Relaxed crystal structures

Bi4As3S (Pm), relaxed in r2SCAN+rVV10:
{"group": "Pm", "cell": {"a": 7.315, "b": 4.249, "c": 7.378, "beta": 109.69}, "sites": [["Bi", "1a", 0, 0, 0], ["Bi", "1a", 0.4956, 0, 0.4957], ["Bi", "1b", 0.0037, 0.5, 0.508], ["Bi", "1b", 0.5022, 0.5, 0.0096], ["As", "1a", 0.2133, 0, 0.7423], ["As", "1a", 0.7133, 0, 0.2424], ["As", "1b", 0.2132, 0.5, 0.2393], ["S", "1b", 0.6948, 0.5, 0.7306]]}

Y8As4S3 (C2/m), relaxed in r2SCAN+rVV10:
{"group": "C2/m", "cell": {"a": 11.278, "b": 11.295, "c": 7.963, "beta": 134.65}, "sites": [["Y", "4g", 0, 0.2503, 0], ["Y", "4h", 0, 0.2499, 0.5], ["Y", "4i", 0.2462, 0, 0.4949], ["Y", "4i", 0.2501, 0, 0.9976], ["As", "2a", 0, 0, 0], ["As", "2d", 0, 0.5, 0.5], ["As", "4e", 0.25, 0.25, 0], ["S", "2c", 0, 0, 0.5], ["S", "4f", 0.25, 0.25, 0.5]]}

Tm4AsS3 (Pm-3m), relaxed in r2SCAN+rVV10:
{"group": "Pm-3m", "cell": {"a": 5.477}, "sites": [["Tm", "1a", 0, 0, 0], ["Tm", "3c", 0, 0.5, 0.5], ["As", "1b", 0.5, 0.5, 0.5], ["S", "3d", 0.5, 0, 0]]}

Tm4AsS3 (Cmmm), relaxed in r2SCAN+rVV10:
{"group": "Cmmm", "cell": {"a": 10.948, "b": 7.723, "c": 3.881}, "sites": [["Tm", "4g", 0.252, 0, 0], ["Tm", "4j", 0, 0.2541, 0.5], ["As", "2a", 0, 0, 0], ["S", "2b", 0.5, 0, 0], ["S", "4f", 0.25, 0.25, 0.5]]}

Sc4As3S (Cmmm), relaxed in r2SCAN+rVV10:
{"group": "Cmmm", "cell": {"a": 7.627, "b": 10.773, "c": 3.818}, "sites": [["Sc", "4g", 0.2502, 0, 0], ["Sc", "4j", 0, 0.2494, 0.5], ["As", "2c", 0.5, 0, 0.5], ["As", "4e", 0.25, 0.25, 0], ["S", "2d", 0, 0, 0.5]]}
